Relaxed structures: I41/amd Mg2NF(101) on P21/c LaTaO4(001)

4 cells of Mg2NF(101) on 2 of LaTaO4(001), with [11-1] along [010]; the film is strained by −1.7% and −4.1% in the plane and +1.9% along its normal. The learned potential PET-MAD placed the film on the substrate, for up to three pairs of terminations. DFT then relaxed up to 6 Å on each side of the interface, with the rest of the substrate held and the rest of the film rigid, and the same atoms of each slab alone.

The interface (40 F, 20 La, 80 Mg, 40 N, 80 O and 20 Ta atoms), relaxed in r2SCAN+rVV10:
280
Lattice="5.5612 0 0 0 15.2348 0 0 0 51.2" pbc="T T F"
O 4.674 6.213 6.526
O 4.674 13.83 6.526
La 1.226 5.047 6.905
La 1.226 12.664 6.905
O 2.657 2.759 7.087
O 2.657 10.376 7.087
O 0.158 3.07 7.386
O 0.158 10.687 7.386
O 2.252 7.516 7.463
O 2.252 15.133 7.463
Ta 1.396 1.602 7.82
Ta 1.396 9.219 7.82
Ta 4.119 6.748 8.202
Ta 4.119 14.365 8.202
O 5.136 0.768 8.327
O 5.136 8.386 8.327
O 2.813 5.225 8.592
O 2.813 12.843 8.592
O 5.516 5.518 8.847
O 5.516 13.135 8.847
La 4.088 3.267 9.077
La 4.088 10.884 9.077
O 1.989 1.871 9.558
O 1.989 9.489 9.558
O 3.739 7.113 10.342
O 3.739 14.73 10.342
La 1.544 5.932 10.644
La 1.544 13.55 10.644
O 0.052 3.439 10.931
O 0.052 11.057 10.931
O 2.677 3.899 11.196
O 2.677 11.516 11.196
O 0.508 0.638 11.526
Ta 1.48 2.319 11.511
O 0.508 8.255 11.526
Ta 1.48 9.936 11.511
O 3.252 1.579 12.134
O 3.252 9.197 12.134
Ta 4.26 7.521 12.204
Ta 4.26 15.139 12.204
O 5.469 5.933 12.448
O 5.469 13.55 12.448
O 2.836 6.33 12.687
O 2.836 13.948 12.687
La 4.29 3.959 12.999
La 4.29 11.577 12.999
O 0.921 2.684 13.336
O 0.921 10.301 13.336
O 4.64 0.298 14.13
O 4.64 7.916 14.13
La 1.271 6.64 14.467
La 1.271 14.258 14.467
O 2.725 4.269 14.779
O 2.725 11.887 14.779
O 0.092 4.666 15.019
O 0.092 12.284 15.019
O 2.31 1.403 15.332
Ta 1.301 3.078 15.262
O 2.31 9.02 15.332
Ta 1.301 10.696 15.262
Ta 4.082 0.676 16.026
O 5.09 2.352 15.956
Ta 4.082 8.294 16.026
O 5.09 9.969 15.956
O 2.873 6.706 16.27
O 2.873 14.323 16.27
O 5.506 7.103 16.509
O 5.506 14.72 16.509
La 4.052 4.732 16.821
La 4.052 12.349 16.821
O 1.86 3.456 17.159
O 1.86 11.074 17.159
O 3.702 1.071 17.952
O 3.702 8.688 17.952
La 1.509 7.413 18.29
La 1.509 15.03 18.29
O 0.056 5.042 18.602
O 0.056 12.659 18.602
O 2.689 5.439 18.841
O 2.689 13.056 18.841
Ta 1.479 3.851 19.084
Ta 1.479 11.468 19.084
O 0.471 2.175 19.155
O 0.471 9.793 19.155
Ta 4.282 1.434 19.811
O 3.274 3.119 19.773
Ta 4.241 9.047 19.777
O 3.285 10.736 19.789
O 5.423 7.45 20.074
O 5.476 15.122 20.063
O 2.865 0.263 20.346
O 2.79 7.944 20.341
La 4.301 5.42 20.678
La 4.309 13.135 20.665
O 0.931 11.876 20.931
O 0.921 4.212 20.982
O 4.682 1.876 21.808
O 4.717 9.379 21.76
La 1.224 8.071 22.136
La 1.452 0.649 22.228
O 2.624 5.898 22.394
O 0.182 13.955 22.486
O 2.821 13.554 22.558
O 0.007 6.131 22.746
O 2.397 10.738 22.908
Ta 1.384 12.353 22.864
O 2.395 2.969 22.968
Ta 1.331 4.625 23.067
O 4.941 11.601 23.318
Ta 4.124 9.9 23.446
Ta 4.215 2.171 23.633
O 2.77 8.496 23.822
O 5.092 3.882 24.023
O 3.09 0.673 24.207
O 0.084 1.066 24.151
O 5.322 8.718 24.38
La 3.75 6.589 24.463
La 4.6 13.945 24.471
O 1.2 12.694 24.694
O 1.995 5.037 24.762
F 3.84 2.493 25.834
F 5.477 6.166 26.11
Mg 0.775 8.177 26.109
Mg 4.949 4.113 26.206
F 1.384 10.047 26.221
Mg 3.319 0.593 26.298
Mg 2.044 11.919 26.278
F 2.719 13.894 26.276
N 2.525 7.333 26.775
Mg 1.94 5.285 26.864
N 3.832 11.221 26.941
N 5.125 14.957 26.923
Mg 3.376 9.206 27.038
Mg 0.576 1.529 27.086
N 0.963 3.49 27.147
Mg 4.736 12.97 27.366
Mg 0.048 10.489 27.727
Mg 4.199 6.675 27.795
Mg 1.394 14.313 27.802
Mg 2.707 2.926 27.909
N 3.769 4.665 27.924
N 5.224 8.475 27.934
N 2.369 0.886 28.041
N 1.014 12.3 28.068
Mg 1.417 7.736 28.815
Mg 4.15 0.168 28.9
Mg 5.524 3.968 28.862
Mg 2.775 11.538 28.902
F 1.068 5.751 29.032
F 2.51 9.495 28.999
F 5.222 1.859 29.098
F 3.823 13.341 29.093
F 3.498 6.95 29.812
F 4.872 10.75 29.86
F 0.713 14.556 29.87
F 2.236 3.095 29.956
Mg 3.2 4.903 30.044
Mg 4.621 8.698 30.028
Mg 1.802 1.07 30.087
Mg 0.451 12.481 30.096
N 3.581 0.35 30.933
N 4.983 4.178 30.904
N 0.816 7.98 30.899
N 2.207 11.771 30.935
Mg 4.583 2.152 31.075
Mg 0.436 5.959 31.059
Mg 1.822 9.752 31.085
Mg 3.204 13.572 31.1
Mg 1.216 3.483 31.784
Mg 2.607 7.291 31.784
Mg 3.997 11.1 31.784
Mg 5.387 14.909 31.784
N 0.823 1.466 31.936
N 2.213 5.274 31.936
N 3.603 9.083 31.936
N 4.994 12.892 31.936
Mg 2.603 0.755 32.756
Mg 3.993 4.564 32.756
Mg 5.383 8.373 32.756
Mg 1.212 12.182 32.756
F 3.622 2.54 32.924
F 5.012 6.349 32.924
F 0.841 10.157 32.924
F 2.232 13.966 32.924
F 0.744 3.658 33.846
F 2.134 7.467 33.846
F 3.525 11.275 33.846
F 4.915 15.084 33.846
Mg 0.376 1.631 34.015
Mg 1.766 5.44 34.015
Mg 3.157 9.249 34.015
Mg 4.547 13.057 34.015
N 2.157 0.923 34.835
N 3.547 4.731 34.835
N 4.937 8.54 34.835
N 0.766 12.349 34.835
Mg 3.153 2.713 34.988
Mg 4.543 6.522 34.988
Mg 0.373 10.33 34.988
Mg 1.763 14.139 34.988
Mg 3.95 0.236 35.693
Mg 5.341 4.045 35.693
Mg 1.17 7.854 35.693
Mg 2.56 11.662 35.693
N 4.947 2.028 35.845
N 0.776 5.837 35.845
N 2.167 9.645 35.845
N 3.557 13.454 35.845
Mg 1.166 1.318 36.665
Mg 2.556 5.127 36.665
Mg 3.946 8.935 36.665
Mg 5.337 12.744 36.665
F 2.185 3.102 36.833
F 3.575 6.911 36.833
F 4.966 10.72 36.833
F 0.795 14.528 36.833
F 3.478 0.412 37.755
F 4.868 4.22 37.755
F 0.698 8.029 37.755
F 2.088 11.838 37.755
Mg 4.5 2.194 37.924
Mg 0.33 6.002 37.924
Mg 1.72 9.811 37.924
Mg 3.11 13.62 37.924
N 0.72 1.485 38.744
N 2.11 5.294 38.744
N 3.5 9.102 38.744
N 4.891 12.911 38.744
Mg 1.716 3.275 38.897
Mg 3.107 7.084 38.897
Mg 4.497 10.893 38.897
Mg 0.326 14.701 38.897
Mg 2.509 0.8 39.594
Mg 3.9 4.609 39.594
Mg 5.29 8.418 39.594
Mg 1.119 12.226 39.594
N 3.507 2.592 39.749
N 4.897 6.4 39.749
N 0.727 10.209 39.749
N 2.117 14.018 39.749
Mg 5.277 1.882 40.609
Mg 1.106 5.69 40.609
Mg 2.496 9.499 40.609
Mg 3.886 13.308 40.609
F 0.72 3.67 40.758
F 2.111 7.479 40.758
F 3.501 11.287 40.758
F 4.891 15.096 40.758
F 1.85 1.045 41.587
F 3.24 4.854 41.587
F 4.63 8.662 41.587
F 0.46 12.471 41.587
Mg 2.938 2.801 41.777
Mg 4.328 6.61 41.777
Mg 0.157 10.418 41.777
Mg 1.548 14.227 41.777
N 4.706 2.092 42.697
N 0.536 5.901 42.697
N 1.926 9.709 42.697
N 3.316 13.518 42.697
Mg 4.32 0.072 42.923
Mg 0.149 3.88 42.923
Mg 1.54 7.689 42.923
Mg 2.93 11.498 42.923
Mg 0.988 1.386 43.535
Mg 2.378 5.195 43.535
Mg 3.768 9.004 43.535
Mg 5.159 12.812 43.535
N 1.931 3.198 43.61
N 3.321 7.007 43.61
N 4.712 10.815 43.61
N 0.541 14.624 43.61
Mg 3.607 2.536 44.381
Mg 4.997 6.345 44.381
Mg 0.827 10.154 44.381
Mg 2.217 13.962 44.381
F 3.121 0.556 44.704
F 4.511 4.364 44.704
F 0.341 8.173 44.704
F 1.731 11.982 44.704

The strained slab of I41/amd Mg2NF(101) alone (40 F, 80 Mg and 40 N atoms), relaxed in r2SCAN+rVV10:
160
Lattice="5.5612 0 0 0 15.2348 0 0 0 32" pbc="T T F"
F 3.954 2.42 6.594
F 5.345 6.228 6.593
F 1.174 10.037 6.593
F 2.564 13.846 6.593
Mg 3.49 0.431 6.947
Mg 4.881 4.24 6.946
Mg 0.71 8.049 6.946
Mg 2.1 11.858 6.946
N 1 3.575 7.705
N 2.391 7.384 7.705
N 3.781 11.193 7.705
N 5.171 15.001 7.706
Mg 0.56 1.575 7.794
Mg 1.95 5.384 7.794
Mg 3.34 9.193 7.794
Mg 4.731 13.002 7.794
Mg 2.786 2.891 8.399
Mg 4.176 6.7 8.399
Mg 0.005 10.509 8.398
Mg 1.395 14.318 8.401
N 2.399 0.872 8.633
N 3.79 4.681 8.632
N 5.18 8.489 8.632
N 1.009 12.298 8.633
Mg 4.177 0.157 9.559
Mg 0.006 3.966 9.559
Mg 1.396 7.774 9.559
Mg 2.787 11.583 9.559
F 5.266 1.912 9.738
F 1.095 5.721 9.738
F 2.486 9.529 9.738
F 3.875 13.338 9.738
F 2.153 3.127 10.541
F 3.543 6.936 10.541
F 4.932 10.744 10.541
F 0.762 14.553 10.54
Mg 1.813 1.088 10.718
Mg 3.203 4.897 10.718
Mg 4.593 8.706 10.717
Mg 0.422 12.514 10.718
N 3.585 0.376 11.577
N 4.975 4.184 11.577
N 0.804 7.993 11.577
N 2.195 11.802 11.577
Mg 4.588 2.165 11.746
Mg 0.417 5.973 11.746
Mg 1.807 9.782 11.746
Mg 3.198 13.591 11.746
Mg 1.21 3.499 12.443
Mg 2.6 7.307 12.443
Mg 3.99 11.116 12.443
Mg 5.381 14.925 12.443
N 0.816 1.481 12.595
N 2.207 5.29 12.595
N 3.597 9.099 12.595
N 4.987 12.908 12.595
Mg 2.596 0.771 13.415
Mg 3.986 4.58 13.415
Mg 5.377 8.389 13.415
Mg 1.206 12.197 13.415
F 3.615 2.556 13.583
F 5.005 6.365 13.583
F 0.835 10.173 13.583
F 2.225 13.982 13.583
F 0.737 3.674 14.505
F 2.128 7.483 14.505
F 3.518 11.291 14.505
F 4.908 15.1 14.505
Mg 0.369 1.647 14.674
Mg 1.76 5.456 14.674
Mg 3.15 9.265 14.674
Mg 4.54 13.073 14.674
N 2.15 0.939 15.494
N 3.54 4.747 15.494
N 4.931 8.556 15.494
N 0.76 12.365 15.494
Mg 3.147 2.729 15.646
Mg 4.537 6.538 15.646
Mg 0.366 10.346 15.646
Mg 1.756 14.155 15.646
Mg 3.944 0.252 16.352
Mg 5.334 4.061 16.352
Mg 1.163 7.87 16.352
Mg 2.554 11.678 16.352
N 4.941 2.044 16.504
N 0.77 5.852 16.504
N 2.16 9.661 16.504
N 3.55 13.47 16.504
Mg 1.159 1.334 17.324
Mg 2.55 5.142 17.324
Mg 3.94 8.951 17.324
Mg 5.33 12.76 17.324
F 2.179 3.118 17.492
F 3.569 6.927 17.492
F 4.959 10.736 17.492
F 0.788 14.544 17.492
F 3.471 0.427 18.414
F 4.862 4.236 18.414
F 0.691 8.045 18.414
F 2.081 11.854 18.414
Mg 4.494 2.21 18.583
Mg 0.323 6.018 18.583
Mg 1.713 9.827 18.583
Mg 3.103 13.636 18.583
N 0.713 1.501 19.403
N 2.103 5.31 19.403
N 3.494 9.118 19.403
N 4.884 12.927 19.403
Mg 1.71 3.291 19.555
Mg 3.1 7.1 19.555
Mg 4.49 10.909 19.555
Mg 0.32 14.717 19.555
Mg 2.503 0.816 20.253
Mg 3.893 4.625 20.253
Mg 5.283 8.434 20.253
Mg 1.113 12.242 20.253
N 3.501 2.608 20.407
N 4.891 6.416 20.407
N 0.72 10.225 20.407
N 2.11 14.034 20.407
Mg 5.27 1.898 21.268
Mg 1.099 5.706 21.268
Mg 2.489 9.515 21.268
Mg 3.88 13.324 21.268
F 0.714 3.686 21.416
F 2.104 7.495 21.416
F 3.494 11.303 21.416
F 4.885 15.112 21.416
F 1.843 1.061 22.246
F 3.234 4.869 22.246
F 4.624 8.678 22.246
F 0.453 12.487 22.246
Mg 2.931 2.817 22.436
Mg 4.322 6.626 22.436
Mg 0.151 10.434 22.436
Mg 1.541 14.243 22.436
N 4.7 2.108 23.356
N 0.529 5.917 23.356
N 1.919 9.725 23.356
N 3.309 13.534 23.356
Mg 4.314 0.088 23.581
Mg 0.143 3.896 23.581
Mg 1.533 7.705 23.581
Mg 2.923 11.514 23.581
Mg 0.981 1.402 24.194
Mg 2.372 5.211 24.194
Mg 3.762 9.02 24.194
Mg 5.152 12.828 24.194
N 1.925 3.214 24.269
N 3.315 7.022 24.269
N 4.705 10.831 24.269
N 0.534 14.64 24.269
Mg 3.601 2.552 25.04
Mg 4.991 6.361 25.04
Mg 0.82 10.169 25.04
Mg 2.21 13.978 25.04
F 3.115 0.572 25.362
F 4.505 4.38 25.362
F 0.334 8.189 25.362
F 1.724 11.998 25.362
